Relaxed surfaces of ZnGaAsS (R3m)

Miller indices refer to the conventional cell with roughly a = 3.9 Å, c = 19.1 Å. A slab's termination, or an adsorbate's site, needn't be the most stable one. Unless it was free, the lattice is the bulk crystal's, which may come from another functional.

A (11-20) slab (7 As, 7 Ga, 7 S and 7 Zn atoms), relaxed in r2SCAN:
28
Lattice="6.7761 0 0 -2.2703 6.4029 0 0 0 25.7067" pbc="T T F"
As 2.108 5.685 6.623
S 0.045 2.382 7.026
Ga 2.021 3.439 7.381
Zn 6.469 0.118 7.478
Ga 1.147 6.313 8.786
As 3.454 2.335 8.925
Zn -1.051 3.183 8.935
S -1.084 5.561 8.992
As 2.257 5.571 10.845
S 0.071 2.367 10.913
Ga 2.284 3.154 10.9
Zn -2.218 6.371 10.937
As 3.438 2.354 12.853
Zn -1.049 3.165 12.853
S -1.08 5.561 12.853
Ga 1.137 6.344 12.853
S 0.071 2.367 14.794
Ga 2.284 3.154 14.807
Zn -2.218 6.371 14.77
As 2.257 5.571 14.862
S -1.084 5.561 16.714
As 3.454 2.335 16.782
Zn -1.051 3.183 16.772
Ga 1.147 6.313 16.921
Zn 6.469 0.118 18.229
Ga 2.021 3.439 18.326
S 0.045 2.382 18.681
As 2.108 5.685 19.084

A (01-18) slab (7 As, 7 Ga, 7 S and 7 Zn atoms), relaxed in r2SCAN with the first 12 atoms held:
28
Lattice="3.9222 0 0 0 11.0831 0 0 0 25.7255" pbc="T T F"
As 1.961 1.341 10.898
Zn 0 5.518 10.926
S 1.961 6.9 10.923
Ga 0 11.03 10.885
Ga 1.961 8.254 12.842
Zn 1.961 2.742 12.883
S 0 4.124 12.88
As 0 9.648 12.855
S 1.961 1.348 14.837
Ga 0 5.478 14.799
As 1.961 6.872 14.812
Zn 0 11.049 14.841
As 1.961 7.17 6.65
S 1.961 1.306 7.018
Ga 0 5.982 7.314
Zn 0 0.26 7.554
Ga 1.961 2.742 8.887
As 0 4.15 8.893
Zn 1.961 8.195 8.859
S 0 9.595 9.031
S 0 9.629 16.749
Ga 1.961 2.674 16.838
As 0 4.088 16.802
Zn 1.961 8.228 16.84
Ga 0 0.226 18.274
Zn 0 5.972 18.318
S 1.961 7.058 18.829
As 1.961 1.379 18.965
